Relaxed structures from a DFT study of O on As's site at the Ga core of the 30° Shockley partial in GaAs (F-43m)

They can include metastable forms and reference structures, such as a clean host or a free molecule. Learned potentials proposed many of the starting structures, and made any amorphous part.

The defect in the perfect supercell (As287Ga288O, net moment 1 μB), relaxed in r2SCAN:
576
Lattice="20.8284 -19.6372 0 20.8284 19.6372 0 0 0 16.0337" pbc="T T T"
As 20.822 -17.188 -0.001
Ga 23.137 -16.366 -0.002
As 16.199 -13.915 -0.001
As 23.142 -13.911 -0.001
Ga 18.513 -13.094 -0.001
Ga 25.457 -13.09 -0.001
As 11.572 -10.639 0
As 18.515 -10.639 -0.001
As 25.46 -10.635 -0.002
Ga 13.886 -9.819 0
Ga 20.829 -9.819 -0.001
As 13.886 -7.363 0
As 20.83 -7.363 0
Ga 9.256 -6.546 0
Ga 16.201 -6.544 0
Ga 23.145 -6.545 0
As 9.255 -4.091 0
As 16.202 -4.089 0
As 23.151 -4.09 0
Ga 4.621 -3.274 -0.001
Ga 11.57 -3.271 0
Ga 18.517 -3.27 0
Ga 25.468 -3.274 0
As 4.625 -0.819 -0.001
As 11.57 -0.816 0
As 18.515 -0.814 0
As 25.462 -0.82 -0.001
As 39.326 -0.825 -0.002
Ga 6.94 0.002 -0.001
Ga 13.885 0.004 0
Ga 20.831 0.001 0
As 27.775 2.45 -0.001
As 6.942 2.458 -0.001
As 13.884 2.46 -0.001
As 20.829 2.456 0
Ga 9.256 3.279 -0.001
Ga 16.198 3.282 0
Ga 23.145 3.272 0
Ga 30.091 3.263 0
As 9.258 5.736 -0.001
As 16.197 5.739 -0.002
As 23.144 5.727 0
As 30.089 5.719 0
Ga 25.459 6.543 0
Ga 32.401 6.543 0
Ga 18.513 6.55 -0.001
As 11.571 9.018 -0.001
As 18.512 9.004 -0.001
As 25.458 8.998 0
Ga 20.827 9.819 0
Ga 27.773 9.815 0
As 20.824 12.273 -0.001
As 27.771 12.27 0
Ga 16.19 13.098 0.004
Ga 23.139 13.09 -0.001
As 23.132 15.545 -0.002
As 33.559 -4.092 1.929
Ga 19.669 -16.366 2.004
As 19.671 -13.911 2.003
As 26.613 -13.909 2.003
Ga 15.043 -13.095 2.003
Ga 21.986 -13.091 2.003
As 15.043 -10.639 2.003
As 21.988 -10.636 2.003
As 28.929 -10.634 2.004
Ga 10.415 -9.821 2.004
Ga 17.358 -9.819 2.004
Ga 24.303 -9.817 2.003
Ga 31.241 -9.809 2.005
As 10.414 -7.365 2.004
As 17.359 -7.363 2.004
As 24.306 -7.362 2.003
As 31.247 -7.358 1.999
Ga 12.728 -6.545 2.004
Ga 19.673 -6.544 2.004
Ga 26.622 -6.544 2.002
Ga 33.564 -6.538 2.002
As 5.78 -4.093 2.003
As 12.728 -4.09 2.005
As 19.676 -4.088 2.005
As 26.653 -4.091 1.988
Ga 8.096 -3.273 2.004
Ga 15.044 -3.27 2.005
Ga 21.993 -3.272 2.005
Ga 28.985 -3.276 1.977
Ga 35.867 -3.282 2.002
As 1.147 -0.821 2.001
As 8.097 -0.817 2.003
As 15.043 -0.815 2.004
As 21.989 -0.817 2.004
As 28.941 -0.826 1.994
As 35.867 -0.824 1.999
Ga 31.265 -0.052 1.976
Ga 3.464 -0.003 2.002
Ga 10.412 0.003 2.003
Ga 17.357 0.005 2.005
Ga 24.305 -0.001 2.003
Ga 38.177 -0.002 2.005
As 31.256 2.418 1.988
As 3.467 2.453 2.003
As 10.413 2.459 2.003
As 17.355 2.461 2.004
As 24.302 2.453 2.004
As 38.184 2.452 2.003
Ga 5.782 3.273 2.003
Ga 12.727 3.281 2.002
Ga 19.672 3.275 2.004
Ga 26.618 3.268 2.003
Ga 33.558 3.265 2.002
As 12.726 5.738 2.002
As 19.67 5.73 2.004
As 26.617 5.723 2.005
As 33.558 5.721 2.003
Ga 8.099 6.548 2.004
Ga 21.986 6.545 2.005
Ga 28.932 6.539 2.005
Ga 15.035 6.572 1.995
As 15.028 9.034 1.985
As 21.985 9 2.004
As 28.93 8.995 2.005
Ga 17.351 9.824 2.001
Ga 24.3 9.817 2.005
As 17.351 12.277 2.002
As 24.297 12.272 2.004
Ga 19.664 13.094 2.001
Ga 26.612 13.089 2.004
As 19.634 15.547 1.985
Ga 21.959 16.362 1.995
As 20.826 -17.183 4.008
Ga 23.141 -16.365 4.008
As 16.201 -13.91 4.008
As 23.142 -13.91 4.008
Ga 18.515 -13.091 4.008
Ga 25.456 -13.091 4.008
As 11.573 -10.641 4.008
As 18.516 -10.636 4.008
As 25.457 -10.637 4.008
Ga 13.887 -9.82 4.008
Ga 20.831 -9.817 4.008
Ga 27.771 -9.819 4.008
As 13.887 -7.364 4.008
As 20.833 -7.361 4.008
As 27.774 -7.364 4.007
Ga 30.09 -6.55 4.005
Ga 9.256 -6.547 4.009
Ga 16.201 -6.544 4.008
Ga 23.149 -6.544 4.007
As 9.253 -4.091 4.009
As 16.203 -4.088 4.009
As 23.162 -4.09 4.004
As 30.097 -4.096 4.003
As 37.022 -4.091 4.008
Ga 4.616 -3.275 4.005
Ga 11.568 -3.271 4.008
Ga 18.519 -3.269 4.01
Ga 25.484 -3.276 3.998
Ga 32.407 -3.278 3.972
As 4.622 -0.82 4.007
As 11.569 -0.816 4.008
As 18.516 -0.813 4.01
As 25.468 -0.822 4.005
As 32.409 -0.828 4.002
As 39.338 -0.819 4.007
Ga 6.938 -0.001 4.007
Ga 13.884 0.005 4.008
Ga 20.832 0.001 4.009
Ga 27.783 -0.009 4.004
Ga 34.72 -0.003 4.005
As 27.779 2.446 4.005
As 6.94 2.454 4.008
As 13.883 2.461 4.007
As 20.829 2.456 4.009
As 34.716 2.451 4.007
Ga 30.098 3.249 3.998
Ga 9.254 3.274 4.008
Ga 16.196 3.285 4.005
Ga 23.146 3.271 4.01
Ga 37.029 3.272 4.008
As 9.255 5.729 4.008
As 16.193 5.743 4.002
As 23.143 5.727 4.009
As 30.092 5.709 4.004
Ga 25.459 6.542 4.009
Ga 32.402 6.54 4.007
Ga 11.569 6.55 4.008
Ga 18.511 6.55 4.007
As 11.57 9.004 4.007
As 18.509 9.005 4.006
As 25.457 8.997 4.009
Ga 13.883 9.826 4.006
Ga 20.825 9.82 4.007
Ga 27.773 9.813 4.01
As 13.883 12.279 4.008
As 20.823 12.275 4.006
As 27.77 12.269 4.009
Ga 16.197 13.093 4.009
Ga 23.138 13.091 4.007
As 23.126 15.546 4.002
Ga 18.506 16.364 4.006
Ga 20.824 19.637 4.008
Ga 19.67 -16.364 6.012
As 19.672 -13.909 6.012
As 26.613 -13.91 6.012
Ga 15.044 -13.092 6.012
Ga 21.986 -13.091 6.012
As 15.045 -10.637 6.012
As 21.987 -10.636 6.012
As 28.928 -10.636 6.012
Ga 10.415 -9.822 6.012
Ga 17.359 -9.817 6.012
Ga 24.301 -9.818 6.012
As 10.414 -7.366 6.012
As 17.36 -7.362 6.012
As 24.304 -7.363 6.012
As 31.244 -7.363 6.013
Ga 12.728 -6.546 6.012
Ga 19.676 -6.543 6.012
Ga 26.62 -6.547 6.012
Ga 33.556 -6.54 6.012
As 5.774 -4.092 6.012
As 12.728 -4.09 6.012
As 19.684 -4.087 6.012
As 26.628 -4.093 6.012
As 33.554 -4.089 6.013
Ga 8.091 -3.274 6.012
Ga 15.043 -3.269 6.012
Ga 22.004 -3.273 6.012
Ga 28.942 -3.276 6.013
Ga 35.866 -3.274 6.012
As 1.152 -0.819 6.012
As 8.095 -0.819 6.012
As 15.042 -0.813 6.012
As 21.993 -0.818 6.012
As 28.937 -0.824 6.012
As 35.871 -0.82 6.012
Ga 3.467 -0.001 6.012
Ga 10.41 0.001 6.012
Ga 17.356 0.009 6.013
Ga 24.31 -0.005 6.012
Ga 31.251 -0.012 6.013
Ga 38.184 0 6.012
As 31.25 2.442 6.013
As 3.469 2.454 6.012
As 10.411 2.456 6.012
As 17.352 2.466 6.012
As 24.307 2.45 6.012
As 38.185 2.454 6.012
Ga 5.783 3.273 6.012
Ga 12.725 3.277 6.012
Ga 19.67 3.277 6.012
Ga 26.623 3.264 6.012
Ga 33.561 3.268 6.012
As 12.726 5.732 6.012
As 19.668 5.731 6.013
As 26.618 5.72 6.012
As 33.559 5.723 6.012
Ga 8.098 6.547 6.012
Ga 21.984 6.547 6.012
Ga 28.936 6.528 6.013
Ga 15.039 6.553 6.012
As 15.038 9.007 6.013
As 21.982 9.002 6.013
As 28.932 8.988 6.012
Ga 10.413 9.82 6.012
Ga 17.354 9.821 6.012
Ga 24.297 9.818 6.012
As 17.354 12.275 6.013
As 24.295 12.273 6.013
Ga 19.668 13.092 6.012
Ga 26.61 13.089 6.012
As 19.663 15.547 6.013
Ga 21.978 16.363 6.012
As 20.826 -17.183 8.017
Ga 23.141 -16.365 8.017
As 16.201 -13.91 8.017
As 23.142 -13.91 8.017
Ga 18.515 -13.091 8.017
Ga 25.456 -13.091 8.017
As 11.573 -10.641 8.017
As 18.516 -10.636 8.017
As 25.458 -10.637 8.017
Ga 13.887 -9.82 8.017
Ga 20.831 -9.817 8.017
Ga 27.771 -9.818 8.017
As 13.887 -7.364 8.017
As 20.833 -7.361 8.017
As 27.775 -7.364 8.018
Ga 30.09 -6.55 8.02
Ga 9.256 -6.547 8.016
Ga 16.201 -6.544 8.016
Ga 23.149 -6.544 8.018
As 9.253 -4.091 8.016
As 16.203 -4.088 8.016
As 23.162 -4.09 8.021
As 30.098 -4.096 8.023
As 37.022 -4.091 8.017
Ga 4.616 -3.275 8.02
Ga 11.569 -3.271 8.016
Ga 18.519 -3.269 8.015
Ga 25.484 -3.276 8.027
As 4.622 -0.82 8.018
As 11.569 -0.816 8.017
As 18.516 -0.813 8.015
As 25.468 -0.822 8.02
As 32.409 -0.828 8.023
As 39.338 -0.819 8.018
Ga 6.938 -0.001 8.017
Ga 13.884 0.005 8.017
Ga 20.832 0.001 8.016
Ga 27.783 -0.009 8.021
Ga 34.72 -0.003 8.02
As 27.779 2.446 8.02
As 6.94 2.454 8.017
As 13.883 2.461 8.018
As 20.83 2.456 8.015
As 34.716 2.451 8.018
Ga 30.098 3.249 8.027
Ga 9.254 3.274 8.017
Ga 16.196 3.285 8.02
Ga 23.146 3.271 8.015
Ga 37.029 3.272 8.017
As 9.255 5.729 8.017
As 16.193 5.743 8.023
As 23.144 5.726 8.015
As 30.092 5.709 8.021
Ga 25.459 6.542 8.015
Ga 32.402 6.54 8.017
Ga 11.569 6.55 8.017
Ga 18.511 6.55 8.018
As 11.569 9.004 8.018
As 18.509 9.005 8.019
As 25.457 8.997 8.015
Ga 13.882 9.826 8.019
Ga 20.825 9.821 8.018
Ga 27.773 9.812 8.015
As 13.883 12.279 8.017
As 20.823 12.275 8.019
As 27.77 12.269 8.015
Ga 16.197 13.093 8.016
Ga 23.137 13.091 8.018
As 23.126 15.546 8.024
Ga 18.506 16.364 8.019
Ga 20.824 19.637 8.017
Ga 32.407 -3.278 8.053
Ga 19.669 -16.366 10.021
As 19.671 -13.911 10.021
As 26.613 -13.909 10.022
Ga 15.043 -13.095 10.022
Ga 21.986 -13.091 10.021
As 15.044 -10.639 10.021
As 21.988 -10.636 10.021
As 28.929 -10.634 10.021
Ga 10.415 -9.821 10.02
Ga 17.358 -9.819 10.021
Ga 24.303 -9.817 10.022
Ga 31.241 -9.809 10.02
As 10.414 -7.365 10.02
As 17.359 -7.363 10.021
As 24.306 -7.362 10.022
As 31.246 -7.358 10.026
Ga 12.729 -6.545 10.02
Ga 19.673 -6.544 10.021
Ga 26.621 -6.544 10.023
Ga 33.563 -6.538 10.023
As 5.78 -4.093 10.021
As 12.728 -4.09 10.02
As 19.676 -4.088 10.02
As 26.653 -4.091 10.037
Ga 8.096 -3.273 10.021
Ga 15.044 -3.27 10.02
Ga 21.993 -3.272 10.02
Ga 28.986 -3.276 10.049
Ga 35.866 -3.282 10.023
As 1.147 -0.821 10.024
As 8.097 -0.817 10.021
As 15.043 -0.815 10.021
As 21.99 -0.818 10.02
As 28.941 -0.827 10.031
As 35.867 -0.824 10.026
Ga 31.265 -0.053 10.05
Ga 3.464 -0.002 10.022
Ga 10.412 0.003 10.021
Ga 17.357 0.005 10.02
Ga 24.305 -0.001 10.021
Ga 38.177 -0.002 10.02
As 31.256 2.417 10.036
As 3.467 2.453 10.022
As 10.413 2.459 10.022
As 17.356 2.461 10.021
As 24.302 2.453 10.02
As 38.184 2.452 10.021
Ga 5.782 3.273 10.021
Ga 12.727 3.281 10.022
Ga 19.672 3.275 10.02
Ga 26.618 3.268 10.021
Ga 33.558 3.265 10.023
As 12.726 5.738 10.023
As 19.67 5.73 10.021
As 26.617 5.723 10.02
As 33.558 5.721 10.022
Ga 8.099 6.549 10.021
Ga 21.986 6.545 10.02
Ga 28.932 6.539 10.02
Ga 15.035 6.572 10.03
As 15.028 9.035 10.04
As 21.985 9 10.02
As 28.93 8.995 10.02
Ga 17.351 9.824 10.024
Ga 24.3 9.817 10.02
As 17.351 12.277 10.023
As 24.297 12.272 10.021
Ga 19.664 13.094 10.024
Ga 26.613 13.088 10.02
As 19.634 15.547 10.041
Ga 21.959 16.362 10.03
As 33.558 -4.092 10.096
As 20.821 -17.188 12.026
Ga 23.137 -16.366 12.026
As 16.199 -13.915 12.026
As 23.142 -13.911 12.026
Ga 18.513 -13.094 12.026
Ga 25.457 -13.09 12.026
As 11.572 -10.639 12.025
As 18.515 -10.639 12.025
As 25.46 -10.635 12.026
Ga 13.886 -9.819 12.025
Ga 20.829 -9.819 12.025
Ga 27.775 -9.814 12.027
As 13.886 -7.363 12.025
As 20.83 -7.363 12.025
As 27.776 -7.361 12.027
Ga 9.256 -6.546 12.025
Ga 16.201 -6.544 12.025
Ga 23.145 -6.545 12.025
Ga 30.087 -6.54 12.033
As 9.255 -4.091 12.025
As 16.202 -4.089 12.025
As 23.151 -4.091 12.025
Ga 4.621 -3.274 12.025
Ga 11.57 -3.271 12.025
Ga 18.517 -3.27 12.024
Ga 25.468 -3.274 12.025
As 4.625 -0.819 12.025
As 11.57 -0.816 12.025
As 18.515 -0.814 12.025
As 25.462 -0.82 12.026
As 39.326 -0.825 12.027
Ga 6.94 0.002 12.025
Ga 13.885 0.004 12.025
Ga 20.831 0.001 12.024
Ga 27.777 -0.005 12.031
Ga 34.709 -0.004 12.032
Ga 41.645 -0.005 12.028
As 27.775 2.45 12.026
As 34.713 2.448 12.027
As 6.942 2.458 12.025
As 13.884 2.46 12.025
As 20.829 2.456 12.025
Ga 9.256 3.28 12.026
Ga 16.198 3.282 12.025
Ga 23.145 3.272 12.025
Ga 30.091 3.263 12.024
Ga 37.026 3.266 12.027
As 9.258 5.736 12.026
As 16.197 5.739 12.026
As 23.144 5.727 12.025
As 30.089 5.719 12.024
Ga 18.514 6.55 12.025
Ga 25.459 6.543 12.024
Ga 32.401 6.543 12.025
Ga 11.571 6.559 12.028
As 11.571 9.018 12.026
As 18.512 9.004 12.026
As 25.458 8.998 12.025
Ga 20.828 9.819 12.025
Ga 27.773 9.815 12.024
As 20.824 12.273 12.026
As 27.771 12.27 12.025
Ga 16.191 13.099 12.022
Ga 23.139 13.09 12.026
As 23.132 15.545 12.026
As 30.165 -4.094 12.071
As 36.945 -4.092 12.067
As 32.429 -0.894 12.071
Ga 13.867 9.873 12.054
As 13.86 12.352 12.066
Ga 18.456 16.363 12.054
Ga 32.546 -3.377 12.262
Ga 19.653 -16.384 14.029
As 19.664 -13.923 14.029
As 26.622 -13.899 14.029
Ga 15.043 -13.093 14.029
Ga 21.979 -13.098 14.029
As 15.043 -10.638 14.029
As 21.984 -10.641 14.029
As 28.952 -10.605 14.029
Ga 10.415 -9.82 14.029
Ga 17.358 -9.818 14.029
Ga 24.299 -9.821 14.029
Ga 31.275 -9.766 14.029
As 10.414 -7.365 14.029
As 17.358 -7.363 14.029
As 24.301 -7.365 14.029
As 31.291 -7.286 14.03
Ga 12.729 -6.545 14.029
Ga 19.673 -6.544 14.029
Ga 26.616 -6.547 14.029
Ga 33.556 -6.245 14.028
As 5.781 -4.093 14.029
As 12.728 -4.09 14.029
As 19.675 -4.089 14.029
As 26.623 -4.093 14.029
O 33.567 -4.096 14.027
Ga 35.584 -3.374 14.029
Ga 8.096 -3.273 14.029
Ga 15.043 -3.27 14.029
Ga 21.992 -3.272 14.029
Ga 28.938 -3.283 14.029
As 35.814 -0.891 14.029
As 1.151 -0.819 14.029
As 8.098 -0.817 14.029
As 15.043 -0.815 14.029
As 21.988 -0.817 14.029
As 28.939 -0.826 14.029
Ga 38.146 -0.05 14.029
Ga 3.467 0.001 14.029
Ga 10.412 0.003 14.029
Ga 17.357 0.005 14.029
Ga 24.303 -0.001 14.029
Ga 31.256 -0.007 14.03
As 31.247 2.446 14.029
As 38.163 2.42 14.029
As 3.472 2.457 14.029
As 10.413 2.459 14.029
As 17.355 2.461 14.029
As 24.302 2.453 14.029
Ga 5.787 3.281 14.029
Ga 12.727 3.279 14.029
Ga 19.672 3.275 14.029
Ga 26.617 3.27 14.029
Ga 33.558 3.27 14.029
As 12.727 5.736 14.029
As 19.671 5.73 14.029
As 26.616 5.724 14.029
As 33.558 5.725 14.029
Ga 21.986 6.546 14.029
Ga 28.931 6.539 14.029
Ga 8.11 6.569 14.029
Ga 15.039 6.56 14.029
As 15.039 9.02 14.03
As 21.985 9 14.029
As 28.93 8.995 14.029
Ga 17.357 9.828 14.029
Ga 24.3 9.817 14.029
As 17.348 12.28 14.03
As 24.298 12.272 14.029
Ga 19.663 13.088 14.029
Ga 26.613 13.089 14.029
As 19.653 15.543 14.03
Ga 21.972 16.364 14.029
Ga 32.544 -3.375 15.798
Ga 27.775 -9.815 16.032
As 27.777 -7.362 16.031
Ga 30.087 -6.54 16.026
As 30.165 -4.094 15.988
As 36.945 -4.093 15.991
As 32.428 -0.892 15.989
Ga 27.777 -0.005 16.028
Ga 34.709 -0.004 16.026
Ga 41.645 -0.005 16.031
As 34.714 2.448 16.031
Ga 37.026 3.266 16.032
Ga 11.571 6.559 16.031
Ga 13.868 9.874 16.006
As 13.858 12.352 15.991
Ga 18.456 16.363 16.005
